Relaxed point defects in AgZnInSe3 (Cm)

Each is one defect in a periodic cell, named by the atoms that it adds and removes. Nearby atoms may have rearranged, and its site needn't be the most stable one. Unless it was free, the lattice is the bulk crystal's, which may come from another functional.

One interstitial C atom (Ag8CIn8Se24Zn8, charge +2), loosely relaxed in r2SCAN+rVV10:
49
Lattice="2.5666 8.2635 -5.4067 2.5666 -8.2635 -5.4067 -11.2947 0 -5.3571" pbc="T T T"
In -5.455 2.012 -12.756
In -5.577 -2.063 -12.672
Se -6.115 4.123 -11.28
Se -6.089 -4.138 -11.177
Se -6.102 0.02 -11.186
Se 0.833 -2.026 -11.088
Ag -1.744 2.528 -10.967
Ag -1.859 -1.963 -10.824
Ag -8.69 0.046 -10.784
Ag -8.693 8.21 -10.785
C -2.216 4.121 -9.767
Se -2.461 0.272 -9.584
Se -2.488 -4.135 -9.507
Zn -4.818 0.028 -9.075
Zn 2.096 1.972 -9.124
Zn -4.847 -4.133 -9.044
Zn -5.446 4.126 -8.977
Zn 2.022 -1.959 -8.905
Se -2.871 4.132 -8.168
Se 1.422 4.135 -8.107
Se -5.462 -6.221 -7.868
Se 1.429 -4.13 -7.859
Se -5.462 -2.052 -7.859
Se 1.423 0.08 -7.753
Se -5.593 2.016 -7.79
Se -5.595 6.24 -7.795
In -1.1 -4.131 -7.358
In -1.14 0.085 -7.389
In -8.024 -2.029 -7.348
In -8.143 2.049 -7.266
In -0.304 4.133 -6.248
Se -1.712 -6.24 -5.886
Se -1.708 -2.018 -5.891
Se -8.672 -0.034 -5.783
Se -1.736 2.03 -5.679
Ag 2.506 4.125 -5.684
Ag 2.604 -4.138 -5.556
Ag -4.29 -2.559 -5.565
Ag -4.433 1.945 -5.402
Se -5.028 -0.29 -4.175
Se 1.887 -6.196 -4.124
Se 1.887 -2.073 -4.125
Se 1.8 2.119 -4.081
Se 1.797 6.136 -4.081
Zn -0.47 -1.963 -3.716
Zn -7.384 -0.036 -3.676
Zn -0.542 1.964 -3.497
Se -1.146 -0.074 -2.346
In -3.709 -0.078 -1.982

One interstitial C atom (Ag8CIn8Se24Zn8, charge +4), loosely relaxed in r2SCAN+rVV10:
49
Lattice="2.5666 8.2635 -5.4067 2.5666 -8.2635 -5.4067 -11.2947 0 -5.3571" pbc="T T T"
Zn -2.219 0.007 -14.283
In 1.404 0.014 -12.549
In -5.349 -2.021 -12.385
In -5.323 2.068 -12.377
Se -6.026 -4.167 -11.092
Se 0.759 -2.064 -11.087
Se 0.751 2.089 -11.088
Se -6.028 4.212 -11.095
Ag -8.528 -3.789 -10.956
Se -6.155 0.028 -11.007
Ag -8.528 3.825 -10.979
Ag -1.863 -2.13 -10.774
Ag -1.877 2.171 -10.79
Ag -8.773 0.07 -10.602
Se -2.527 -4.222 -9.436
Se -2.48 0.023 -9.429
Se -2.538 4.244 -9.428
Se 4.279 -1.645 -9.238
Se 4.286 1.653 -9.224
Zn 1.88 -2.427 -8.995
Zn 1.875 2.426 -9.001
Zn -4.848 -4.098 -8.9
Zn -4.85 0.022 -8.944
Zn -4.861 4.146 -8.888
C 3.504 0.004 -8.734
Se 1.833 0.004 -7.916
Se -5.476 -6.192 -7.766
Se -5.433 -2.042 -7.744
Se -5.423 2.082 -7.732
Se 1.348 4.306 -7.661
Se -5.487 6.228 -7.742
Se 1.339 -4.288 -7.632
In -1.238 -4.167 -7.277
In -1.229 4.203 -7.28
In -7.955 -2.03 -7.248
In -7.941 2.069 -7.23
In -1.993 0.023 -6.979
Se -1.642 -2.124 -5.679
Se -8.436 0.015 -5.688
Ag -10.934 0.083 -5.737
Se -1.62 2.162 -5.672
Ag -4.254 -1.966 -5.435
Ag -4.228 1.976 -5.425
Se 1.842 -2.102 -3.971
Se -5.013 0.007 -3.914
Se 1.832 2.204 -3.933
Zn -0.501 -1.986 -3.504
Zn -0.511 2.007 -3.482
Se -1.211 0.005 -2.34

One interstitial C atom (Ag8CIn8Se24Zn8), loosely relaxed in r2SCAN+rVV10:
49
Lattice="2.5666 8.2635 -5.4067 2.5666 -8.2635 -5.4067 -11.2947 0 -5.3571" pbc="T T T"
Zn -2.31 0.051 -14.242
In -5.621 2.183 -12.719
In -5.484 -2.014 -12.482
Ag -8.392 7.324 -11.333
Se -6.081 0.115 -11.082
Se -6.218 -4.092 -11.04
Se 0.817 -1.959 -11.038
Se 0.884 2.169 -10.985
Se -6.101 4.194 -11.046
Ag -1.74 2.165 -10.822
Ag -1.812 -1.973 -10.709
Ag -8.693 0.067 -10.726
Ag -8.72 4.391 -10.692
Se -2.495 -4.128 -9.39
Se -2.532 0.132 -9.339
Se -2.55 4.207 -9.348
Se 4.362 -1.879 -9.236
Zn -4.861 -4.154 -8.955
C 4.182 2.32 -8.956
Zn 1.978 -1.966 -8.861
Zn -4.9 0.095 -8.911
Zn -4.907 4.186 -8.88
Zn 2.209 2.275 -8.75
Se -5.411 -2.045 -7.761
Se -5.589 -6.151 -7.712
Se 1.413 0.133 -7.702
Se -5.554 2.132 -7.681
Se -5.529 6.241 -7.661
Se 1.438 -4.047 -7.646
Se 1.335 4.275 -7.649
In -1.144 -4.135 -7.23
In -7.914 -2.101 -7.19
In -1.128 0.115 -7.209
In -8.103 2.131 -7.157
In -1.218 4.247 -7.181
In -1.081 -8.143 -7.106
Se -1.745 -2.025 -5.79
Se -8.487 -0.035 -5.71
Se -1.731 2.162 -5.668
Ag -4.358 -1.969 -5.356
Ag -4.342 2.024 -5.383
Se 2.058 -6.721 -5.149
Ag 2.248 -4.243 -5.038
Se 1.867 2.179 -3.987
Se 1.86 -2.016 -3.936
Se -5.07 0.047 -3.835
Zn -0.564 -2.102 -3.649
Zn -0.49 2.179 -3.511
Se -1.177 -0.021 -2.536

One interstitial C atom (Ag8CIn8Se24Zn8, charge -2), loosely relaxed in r2SCAN+rVV10:
49
Lattice="2.5666 8.2635 -5.4067 2.5666 -8.2635 -5.4067 -11.2947 0 -5.3571" pbc="T T T"
Se -2.835 -1.929 -12.813
In -5.314 2.295 -12.762
In -5.433 -1.932 -12.571
C -5.19 4.173 -11.667
Se -6.008 -4.111 -11.155
Se -5.981 0.234 -11.157
Se 0.878 2.051 -11.142
Ag -1.753 2.309 -10.946
Ag -8.636 -4.182 -10.772
Ag -8.583 0.065 -10.835
Ag -8.557 8.086 -10.804
Ag -1.489 -1.902 -10.511
Se -6.711 4.505 -10.476
Se -3.584 4.147 -10.433
Se 4.502 1.954 -9.481
Se -2.331 -4.158 -9.444
Se -2.331 0.262 -9.35
Se 4.416 -2.115 -9.308
Zn -4.701 -4.127 -9.056
Zn -4.716 0.195 -9.041
Zn 2.149 2.102 -8.962
Zn 2.041 -2.046 -8.948
Zn -5.209 4.196 -8.585
Se -5.339 -6.266 -7.993
Se -5.239 -1.951 -7.993
In -1.575 4.117 -7.979
Se 1.279 4.101 -7.918
Se 1.47 -4.155 -7.751
Se 1.453 0.018 -7.768
Se -5.42 2.012 -7.511
In -7.778 -2.245 -7.437
In -1.057 -4.151 -7.235
In -1.071 0.08 -7.124
In -7.994 1.974 -7.144
In -1.098 8.15 -7.131
Se -8.512 -0.212 -5.793
Se -1.663 -2.081 -5.727
Se -1.551 2.179 -5.741
Se -1.563 6.047 -5.744
Ag -4.297 -2.272 -5.496
Ag 2.065 3.941 -5.513
Ag -4.074 1.881 -5.223
Se 1.929 -2.04 -4.086
Se -4.948 -0.219 -3.944
Se 1.83 1.95 -3.867
Zn -7.342 -0.158 -3.62
Zn -0.417 -2.141 -3.519
Zn -0.55 1.99 -3.521
Se -1.125 -0.067 -2.328

One interstitial C atom (Ag8CIn8Se24Zn8, charge -1, atomic moments summing to 0.7 μB), loosely relaxed in r2SCAN+rVV10:
49
Lattice="2.5666 8.2635 -5.4067 2.5666 -8.2635 -5.4067 -11.2947 0 -5.3571" pbc="T T T"
Se -6.784 2.017 -14.819
Se -6.849 -2.002 -14.647
Se -2.849 -1.98 -12.878
In -5.243 2.234 -12.802
In -5.429 -1.967 -12.529
C -5.174 4.126 -11.595
Se -6.001 -4.142 -11.128
Se -5.943 0.226 -11.149
Se 0.919 2.067 -11.128
Ag -8.63 -4.127 -10.763
Ag -8.551 0.098 -10.806
Ag -1.694 2.309 -10.843
Ag -1.492 -1.908 -10.583
Se -6.733 4.079 -10.507
Se -3.58 4.145 -10.395
Se -2.324 -4.138 -9.43
Se -9.348 -2.013 -9.407
Se -2.344 0.223 -9.349
Se -9.427 2.026 -9.249
Zn -4.686 -4.146 -9.034
Zn -4.724 0.14 -9.005
Zn 2.053 -2.031 -8.934
Zn 2.151 2.104 -8.921
Zn -5.198 4.12 -8.542
Se -5.269 -6.277 -7.916
Se -5.275 -2.006 -7.933
In -1.533 4.135 -7.93
Se 1.303 4.129 -7.908
Se 1.497 -4.133 -7.743
Se 1.472 0.025 -7.735
Se -5.414 1.959 -7.46
In -7.813 -2.243 -7.387
In -1.031 -4.134 -7.232
In -1.062 0.095 -7.127
In -7.999 1.954 -7.137
In -1.07 8.169 -7.121
Se -1.635 -2.067 -5.725
Se -8.516 -0.233 -5.744
Se -1.55 2.196 -5.744
Se -1.542 6.066 -5.735
Ag -4.242 -2.299 -5.458
Ag -11.122 -0.085 -5.414
Ag 1.87 4.16 -5.439
Ag -4.058 1.889 -5.166
Se -4.917 -0.24 -3.937
Zn -7.297 -0.149 -3.6
Zn -0.413 -2.11 -3.515
Zn -0.524 2.028 -3.534
Se -1.104 -0.029 -2.339

One interstitial C atom (Ag8CIn8Se24Zn8, charge +1, atomic moments summing to 0.7 μB), loosely relaxed in r2SCAN+rVV10:
49
Lattice="2.5666 8.2635 -5.4067 2.5666 -8.2635 -5.4067 -11.2947 0 -5.3571" pbc="T T T"
C -7.066 2.351 -14.261
Zn -2.358 0.043 -14.247
In -5.603 2.184 -12.57
In -5.478 -2.016 -12.488
Ag -8.406 7.266 -11.317
Se 0.826 -2.006 -11.06
Se -6.101 0.095 -11.056
Se -6.226 -4.09 -11.048
Se 0.909 2.144 -11.012
Se -6.092 4.239 -11.037
Ag -1.744 2.167 -10.856
Ag -1.797 -1.993 -10.719
Ag -8.72 0.061 -10.733
Ag -8.713 4.357 -10.702
Se -2.521 -4.12 -9.378
Se -2.504 0.126 -9.368
Se -2.513 4.207 -9.37
Se 4.355 -1.92 -9.237
Zn -4.887 -4.119 -8.954
Zn 1.966 -1.979 -8.877
Zn -4.86 0.102 -8.896
Zn -4.861 4.187 -8.87
Zn 2.185 2.24 -8.788
Se -5.429 -2.019 -7.755
Se -5.622 -6.136 -7.731
Se 1.432 0.125 -7.72
Se -5.529 2.139 -7.684
Se 1.384 4.262 -7.678
Se -5.53 6.235 -7.664
Se 1.427 -4.052 -7.637
In -1.162 -4.113 -7.229
In -7.933 -2.057 -7.209
In -1.123 0.118 -7.226
In -8.074 2.166 -7.196
In -1.183 4.208 -7.199
In -1.142 -8.192 -7.148
Se -1.746 -2.001 -5.784
Se -8.546 0.014 -5.724
Se -1.73 2.152 -5.672
Ag -4.357 -1.954 -5.364
Ag -4.337 2.049 -5.369
Se 2.151 -6.752 -4.995
Ag 2.259 -4.246 -5.044
Se 1.839 -2.02 -3.956
Se 1.86 2.168 -4.003
Se -5.122 0.058 -3.867
Zn -0.584 -2.061 -3.638
Zn -0.496 2.188 -3.516
Se -1.194 0.016 -2.478

One interstitial C atom (Ag8CIn8Se24Zn8, charge +3, atomic moments summing to 0.6 μB), loosely relaxed in r2SCAN+rVV10:
49
Lattice="2.5666 8.2635 -5.4067 2.5666 -8.2635 -5.4067 -11.2947 0 -5.3571" pbc="T T T"
Zn -2.246 0.019 -14.241
In -5.416 -2.041 -12.477
In 1.403 0.012 -12.546
In -5.412 2.085 -12.471
Se -6.026 -4.157 -11.069
Se 0.754 -2.071 -11.105
Se -6.159 0.023 -11.064
Se 0.752 2.098 -11.107
Se -6.027 4.204 -11.074
Ag -8.543 -3.811 -10.92
Ag -8.541 3.849 -10.928
Ag -1.859 -2.133 -10.743
Ag -1.862 2.167 -10.747
Se -2.53 -4.246 -9.438
Se -2.481 0.017 -9.401
Se -2.531 4.275 -9.437
Se 4.295 -1.656 -9.28
Se 4.294 1.692 -9.271
Zn 1.868 -2.328 -8.988
Zn -4.868 0.022 -9.007
Zn 1.852 2.334 -8.984
Zn -4.851 -4.126 -8.875
Zn -4.852 4.163 -8.877
C 3.543 0.015 -8.769
Se 1.852 0.012 -7.885
Se -5.427 -2.032 -7.753
Se -5.499 -6.187 -7.708
Se 1.363 -4.237 -7.651
Se -5.423 2.073 -7.749
Se 1.364 4.256 -7.66
Se -5.498 6.222 -7.707
In -1.216 -4.172 -7.293
In -1.213 4.201 -7.292
In -7.944 -2.04 -7.212
In -7.936 2.085 -7.199
In -2.025 0.014 -6.948
Ag -10.929 0.082 -5.766
Se -1.613 -2.141 -5.674
Se -8.426 0.02 -5.67
Se -1.602 2.167 -5.671
Ag -4.225 -1.925 -5.452
Ag -4.213 1.951 -5.449
Ag 2.505 0.05 -5.287
Se 1.857 -2.099 -3.932
Se -5.035 0.015 -3.906
Se 1.854 2.171 -3.908
Zn -0.488 -2.023 -3.477
Zn -0.493 2.04 -3.47
Se -1.217 0.007 -2.371

One interstitial O atom (Ag8In8OSe24Zn8, charge -2), loosely relaxed in r2SCAN+rVV10:
49
Lattice="2.5666 8.2635 -5.4067 2.5666 -8.2635 -5.4067 -11.2947 0 -5.3571" pbc="T T T"
Se -2.821 1.829 -13.101
In -5.375 2.355 -12.817
In -5.509 -2.011 -12.622
Se -6.096 -4.134 -11.229
Se -6.013 0.137 -11.207
Se 0.79 -2.091 -11.104
Se 0.846 2.106 -11.141
Se -6.24 4.129 -10.992
Ag -8.586 0.037 -10.878
Ag -1.739 2.084 -10.769
Ag -1.842 -2.176 -10.736
Ag -8.718 -4.121 -10.606
Se 4.317 1.931 -9.453
Se 4.361 -1.997 -9.404
Se -2.467 0.008 -9.381
Se -2.596 4.126 -9.37
Se -2.805 -4.139 -9.322
Zn -4.861 0.1 -9.025
Zn 2.012 -2.088 -8.922
Zn 2.011 2.05 -8.949
Zn -4.991 4.128 -8.919
Zn -5.389 -4.135 -8.754
O -7.3 -4.133 -8.374
Se 1.335 -0.004 -7.761
Se 1.388 -4.133 -7.7
Se -5.387 -1.831 -7.696
Se -5.517 2.076 -7.71
Se 1.369 4.128 -7.746
Se -5.519 6.182 -7.711
In -1.197 -4.139 -7.368
In -7.941 -2.359 -7.41
In -1.18 4.127 -7.252
In -1.195 -8.26 -7.19
In -1.193 -0.01 -7.188
In -8.075 2.006 -7.214
Se -8.582 -0.139 -5.799
Se -1.716 -2.116 -5.736
Se -1.775 2.083 -5.696
Ag -11.155 -0.02 -5.469
Ag -4.303 -2.104 -5.368
Ag -4.407 2.161 -5.326
Ag 2.46 4.138 -5.343
Se 1.752 -1.917 -4.043
Se -5.035 -0.024 -3.979
Se 1.796 2.007 -3.996
Zn -7.429 -0.101 -3.618
Zn -0.554 -2.06 -3.543
Zn -0.554 2.083 -3.513
Se -1.233 -0.004 -2.356

One interstitial O atom (Ag8In8OSe24Zn8), loosely relaxed in r2SCAN+rVV10:
49
Lattice="2.5666 8.2635 -5.4067 2.5666 -8.2635 -5.4067 -11.2947 0 -5.3571" pbc="T T T"
In -5.407 2.086 -12.756
In -5.457 -2.115 -12.605
O -5.35 4.271 -12.229
Se -5.988 0.002 -11.168
Se 0.881 2.086 -11.153
Se -6.058 -4.191 -11.104
Se 0.895 -2.061 -11.126
Ag -8.589 0.103 -10.854
Ag -1.728 2.117 -10.878
Ag -8.672 -4.115 -10.82
Ag -1.711 -2.024 -10.768
Se -6.311 3.741 -10.732
Se 4.421 2.076 -9.469
Se -2.459 -4.129 -9.404
Se 4.428 -2.004 -9.373
Se -2.441 0.071 -9.406
Se -2.551 4.117 -9.393
Se -9.403 2.072 -9.321
Zn -4.819 -4.145 -8.963
Zn -4.803 0.069 -8.992
Zn 2.067 2.079 -8.976
Zn 2.076 -2.04 -8.943
Zn -4.826 8.186 -8.941
Zn -4.877 4.092 -8.803
Se -5.435 -6.238 -7.808
Se 1.449 -4.122 -7.794
Se -5.385 -2.024 -7.842
Se 1.43 0.032 -7.779
Se 1.412 4.156 -7.807
Se -5.477 6.184 -7.674
Se -5.481 2.001 -7.621
In -7.933 -1.994 -7.509
In -1.087 -4.118 -7.261
In -1.133 4.153 -7.273
In -1.106 0.02 -7.244
In -8.038 1.973 -7.16
Se -1.718 -2.059 -5.754
Se -8.603 -0.174 -5.723
Se -1.666 2.086 -5.732
Ag -4.336 -2.124 -5.461
Ag -11.218 0.002 -5.424
Ag 2.442 4.207 -5.437
Ag -4.255 2.013 -5.311
Se 1.822 -1.996 -4.156
Se -5.036 -0.075 -3.973
Zn -0.516 -2.039 -3.584
Zn -0.473 2.073 -3.562
Se -1.136 0.013 -2.378
In -3.669 0.002 -1.828

One interstitial O atom (Ag8In8OSe24Zn8, charge -1, atomic moments summing to 0.8 μB), loosely relaxed in r2SCAN+rVV10:
49
Lattice="2.5666 8.2635 -5.4067 2.5666 -8.2635 -5.4067 -11.2947 0 -5.3571" pbc="T T T"
In -5.372 2.318 -12.801
In -5.423 -1.991 -12.623
Se -6.019 -4.133 -11.258
Se -5.969 0.12 -11.181
Se 0.874 2.101 -11.13
Se 0.853 -2.103 -11.044
Se -6.131 4.128 -10.999
Ag -8.547 0.102 -10.89
Ag -1.788 -2.176 -10.718
Ag -1.711 2.072 -10.739
Ag -8.735 4.141 -10.7
Ag -8.621 -4.136 -10.437
Se 4.359 1.843 -9.47
Se 4.416 -2.026 -9.382
Se -2.441 -0.004 -9.352
Se -2.723 -4.145 -9.303
Se -2.515 4.124 -9.332
Zn -4.829 0.045 -8.995
Zn 2.039 2.071 -8.956
Zn 2.068 -2.092 -8.854
Zn -4.898 4.127 -8.885
Zn -5.385 -4.139 -8.813
O -7.429 -4.138 -8.531
Se 1.377 0.016 -7.758
Se -5.379 -6.349 -7.674
Se -5.382 -1.923 -7.683
Se -5.447 2.054 -7.7
Se 1.445 4.136 -7.729
Se -5.446 6.202 -7.705
Se 1.491 -4.131 -7.548
In -7.943 -2.328 -7.398
In -1.139 -4.131 -7.329
In -1.151 0.014 -7.16
In -7.992 1.985 -7.218
In -1.111 4.134 -7.205
In -1.15 8.248 -7.157
Se -8.529 -0.126 -5.773
Se -1.709 -2.1 -5.729
Se -1.7 2.103 -5.637
Ag -11.106 -0.106 -5.487
Ag -4.299 -2.084 -5.337
Ag -4.33 2.16 -5.319
Se 1.787 -1.85 -4.062
Se 1.853 2.035 -3.981
Se -5 -0.001 -3.945
Zn -0.536 -2.066 -3.562
Zn -7.387 -0.049 -3.585
Zn -0.491 2.093 -3.441
Se -1.188 -0.016 -2.351

One interstitial Fe atom (Ag8FeIn8Se24Zn8, charge +2, atomic moments summing to 3.7 μB), relaxed in r2SCAN+rVV10:
49
Lattice="2.5666 8.2635 -5.4067 2.5666 -8.2635 -5.4067 -11.2947 0 -5.3571" pbc="T T T"
In -5.632 1.917 -12.69
In -5.541 -2.093 -12.642
Se -5.832 4.109 -11.164
Se -6.124 -4.155 -11.131
Se -6.13 -0.06 -11.07
Se 0.815 2.05 -11.134
Ag -1.711 -2.146 -10.822
Ag -1.791 1.975 -10.764
Ag -8.549 4.106 -10.83
Se 4.374 2.035 -9.486
Se -2.513 -4.15 -9.365
Se -2.469 -0.095 -9.377
Se -2.567 4.114 -9.328
Zn -4.862 -4.152 -9.052
Zn 2.066 -2.11 -9
Zn -4.793 0.138 -9.014
Zn 2.026 2.019 -8.98
Zn -4.797 8.098 -9.005
Zn -4.959 4.112 -8.784
Se 1.401 -4.142 -7.791
Se -5.581 -2.084 -7.753
Se 1.426 -0.048 -7.808
Se 1.524 4.12 -7.795
Se -5.582 -6.217 -7.749
Se -5.545 2.029 -7.69
Se -5.543 6.195 -7.691
In -8.2 -1.964 -7.284
In -1.12 -4.15 -7.227
In -1.089 -0.03 -7.221
In -8.109 2.045 -7.235
In -0.964 4.112 -7.213
Fe -5.752 -4.149 -6.348
Se -1.694 2.066 -5.771
Se -1.694 6.16 -5.774
Se -1.755 -2.086 -5.729
Se -8.694 0.014 -5.661
Ag 2.568 -4.161 -5.474
Ag 2.533 0.009 -5.464
Ag 2.535 8.206 -5.463
Ag -4.359 -2.008 -5.356
Ag -4.28 2.107 -5.414
Se 1.809 -2.085 -4.082
Se -5.039 0.06 -3.966
Se 1.867 2.084 -4.044
Se 1.868 6.134 -4.044
Zn -0.538 -2.042 -3.578
Zn -0.502 2.091 -3.588
Se -1.139 0.021 -2.401
In -3.655 -0.007 -1.814

One interstitial Fe atom (Ag8FeIn8Se24Zn8, charge +4, atomic moments summing to 3.8 μB), relaxed in r2SCAN+rVV10:
49
Lattice="2.5666 8.2635 -5.4067 2.5666 -8.2635 -5.4067 -11.2947 0 -5.3571" pbc="T T T"
In -5.634 1.89 -12.685
In -5.494 -2.09 -12.619
Se -5.907 4.134 -11.164
Se -6.14 -4.134 -11.122
Se -6.128 -0.065 -11.054
Se 0.805 2.055 -11.121
Ag -1.716 -2.161 -10.814
Ag -8.714 4.129 -10.786
Ag -1.806 1.997 -10.734
Se 4.381 2.05 -9.492
Se -2.502 -4.136 -9.351
Se 4.44 -2.083 -9.427
Se -2.454 -0.105 -9.386
Se -2.537 4.132 -9.357
Zn -4.849 -4.126 -9.068
Zn 2.05 -2.098 -8.988
Zn -4.764 0.181 -9.026
Zn 2.022 2.01 -8.988
Zn -4.951 4.14 -8.784
Se 1.408 -4.135 -7.788
Se 1.442 -0.038 -7.793
Se 1.543 4.125 -7.816
Se -5.571 -6.121 -7.68
Se -5.571 -2.136 -7.677
Se -5.508 2.056 -7.693
Se -5.507 6.224 -7.694
In -8.204 -1.892 -7.29
In -1.117 -4.146 -7.199
In -1.081 -0.034 -7.219
In -8.065 2.09 -7.219
In -0.915 4.12 -7.127
Fe -6.001 -4.13 -6.226
Se -1.702 2.06 -5.772
Se -1.7 6.178 -5.767
Se -1.76 -2.074 -5.723
Se -8.695 0.063 -5.656
Ag 2.538 -4.139 -5.46
Ag 2.531 0.033 -5.452
Ag 2.528 8.226 -5.454
Ag -4.282 2.145 -5.403
Ag -4.364 -1.995 -5.328
Se 1.806 -2.058 -4.094
Se -5.018 0.097 -3.968
Se 1.865 2.079 -4.023
Zn -0.553 -2.022 -3.584
Zn -7.334 -0.167 -3.626
Zn -0.524 2.092 -3.582
Se -1.128 0.028 -2.388
In -3.649 0.012 -1.8

One interstitial Fe atom (Ag8FeIn8Se24Zn8, atomic moments summing to 2.1 μB), relaxed in r2SCAN+rVV10:
49
Lattice="2.5666 8.2635 -5.4067 2.5666 -8.2635 -5.4067 -11.2947 0 -5.3571" pbc="T T T"
In -5.486 2.157 -12.656
In -5.494 -2.036 -12.603
Se -6.078 -4.134 -11.135
Se 0.913 -2.09 -11.128
Se -6.049 0.057 -11.129
Se 0.84 2.069 -11.127
Ag -1.803 2.099 -10.876
Ag -8.654 0.028 -10.839
Se -6.245 4.127 -10.845
Ag -8.694 -4.13 -10.716
Ag -1.674 -1.997 -10.749
Se -2.368 -4.137 -9.429
Se 4.428 -2.043 -9.388
Se -2.476 0.061 -9.367
Se 4.423 2.013 -9.43
Se -2.677 4.128 -9.445
Zn -4.732 -4.141 -9.079
Zn -4.842 0.087 -8.988
Zn 2.07 2.04 -8.973
Zn -4.84 8.174 -8.988
Zn 2.073 -2.082 -8.932
Zn -5 4.127 -8.741
Se -5.393 -6.164 -7.852
Se -5.395 -2.112 -7.864
Se 1.412 -0.012 -7.775
Se 1.421 4.131 -7.834
Se 1.453 -4.135 -7.723
Se -5.506 2.012 -7.62
Se -5.504 6.245 -7.625
In -1.135 4.129 -7.328
In -1.09 -4.134 -7.225
In -8.059 -2.152 -7.245
In -1.118 0.003 -7.21
In -8.063 2.033 -7.197
Fe -6.548 -4.123 -6.444
Se -1.731 -2.075 -5.72
Se -8.621 -0.056 -5.718
Se -1.649 2.084 -5.72
Ag -4.378 -2.112 -5.479
Ag -11.229 -0.036 -5.425
Ag 2.372 4.129 -5.446
Ag -4.235 1.989 -5.342
Se 1.856 -2.013 -4.023
Se -5.042 -0.071 -3.965
Se 1.864 2.035 -3.985
Zn -0.497 -2.042 -3.567
Zn -0.49 2.075 -3.521
Se -1.155 0.006 -2.365
In -3.686 -0.009 -1.806

One interstitial Fe atom (Ag8FeIn8Se24Zn8, charge -2, atomic moments summing to 2.1 μB), relaxed in r2SCAN+rVV10:
49
Lattice="2.5666 8.2635 -5.4067 2.5666 -8.2635 -5.4067 -11.2947 0 -5.3571" pbc="T T T"
Ag -6.144 0.006 -16.095
Se -6.754 2.094 -14.656
Se -6.852 -2.013 -14.58
In -5.16 2.492 -12.631
In -5.371 -1.961 -12.504
Se -5.903 0.248 -11.179
Ag -1.499 1.512 -11.083
Se 1.029 2.058 -11.101
Se -6.014 -4.039 -10.977
Se -6.528 4.32 -11.01
Se 0.924 -2.05 -10.927
Ag -8.469 0.239 -10.815
Ag -8.663 -4.127 -10.73
Ag -1.674 -2.101 -10.694
Se -3.05 3.572 -10.218
Se -2.505 -4.216 -9.352
Se -2.477 -0.051 -9.246
Se -9.446 2.086 -9.228
Zn -4.856 0.271 -8.999
Zn -5.122 4.091 -9.019
Zn 2.076 -1.969 -8.802
Zn 2.19 2.168 -8.842
Zn -4.861 -4.277 -8.694
Se -5.273 -6.592 -7.972
Se -5.389 -1.921 -7.856
Se 1.262 4.145 -7.829
Se 1.476 -4.144 -7.732
Se 1.43 0.104 -7.672
In -1.605 4.274 -7.666
Se -5.393 6.105 -7.667
Se -5.516 2.113 -7.563
In -8.318 -2.005 -7.433
In -1.058 -4.155 -7.262
In -1.108 0.067 -7.086
In -8.072 2.147 -7.088
In -1.092 8.154 -7.104
Fe -6.489 -3.522 -6.629
Se -8.674 -0.026 -5.753
Se -1.712 -2.118 -5.739
Se -1.646 2.126 -5.665
Ag -4.294 -2.464 -5.394
Ag 2.11 4.178 -5.416
Ag -4.213 1.911 -5.229
Se 1.75 -1.899 -4.264
Se -4.859 -0.309 -3.981
Zn -7.252 -0.316 -3.758
Zn -0.536 -2.132 -3.537
Zn -0.541 1.988 -3.509
Se -1.12 -0.067 -2.285

One interstitial Fe atom (Ag8FeIn8Se24Zn8, charge -4, atomic moments summing to 2 μB), loosely relaxed in r2SCAN+rVV10:
49
Lattice="2.5666 8.2635 -5.4067 2.5666 -8.2635 -5.4067 -11.2947 0 -5.3571" pbc="T T T"
Se -2.961 -1.959 -13.009
In -5.534 2.619 -13.038
In -5.533 -1.954 -12.593
Fe -6.955 4.749 -12.607
In 1.413 -0.116 -12.464
Se -5.957 0.302 -11.341
Se -6.118 -4.107 -11.159
Se 0.796 2.077 -11.091
Ag -1.867 2.387 -10.867
Ag -8.46 -0.058 -10.771
Ag -1.673 -1.885 -10.715
Ag -8.841 -4.204 -10.499
Se -7.037 3.901 -10.368
Se -3.058 4.519 -9.938
Se -2.352 -4.144 -9.514
Se -2.409 0.248 -9.397
Se 4.231 -1.98 -9.311
Se -9.262 -2.044 -9.165
Zn -4.854 0.191 -9.172
Zn -4.733 -4.166 -9.077
Zn 2.327 1.995 -9.066
Zn 1.866 -2.016 -8.93
Zn -5.229 4.186 -8.897
Se -5.242 -1.966 -8.099
Se -5.405 -6.181 -7.873
In -0.961 3.982 -7.935
Se 2.018 4.089 -7.794
Se 1.43 -4.153 -7.689
Se 1.408 0.056 -7.696
Se -5.461 2.039 -7.649
In -1.111 -4.214 -7.293
In -1.138 0.104 -7.168
In -8.051 2.022 -7.186
In -7.256 -2.772 -6.524
Se -1.652 -2.11 -5.807
Se -8.321 -0.177 -5.809
Ag -4.224 -1.666 -5.706
Ag -10.851 -0.617 -5.711
Se -1.659 2.141 -5.677
Se -1.679 5.999 -5.744
Ag -4.228 1.882 -5.385
Ag 1.538 4.017 -5.167
Se 1.961 -6.676 -4.474
Se 1.66 1.761 -3.855
Se -5.034 -0.042 -3.848
Zn -0.328 -2.083 -3.71
Zn -7.453 0.02 -3.562
Zn -0.68 1.95 -3.438
Se -1.228 -0.183 -2.375
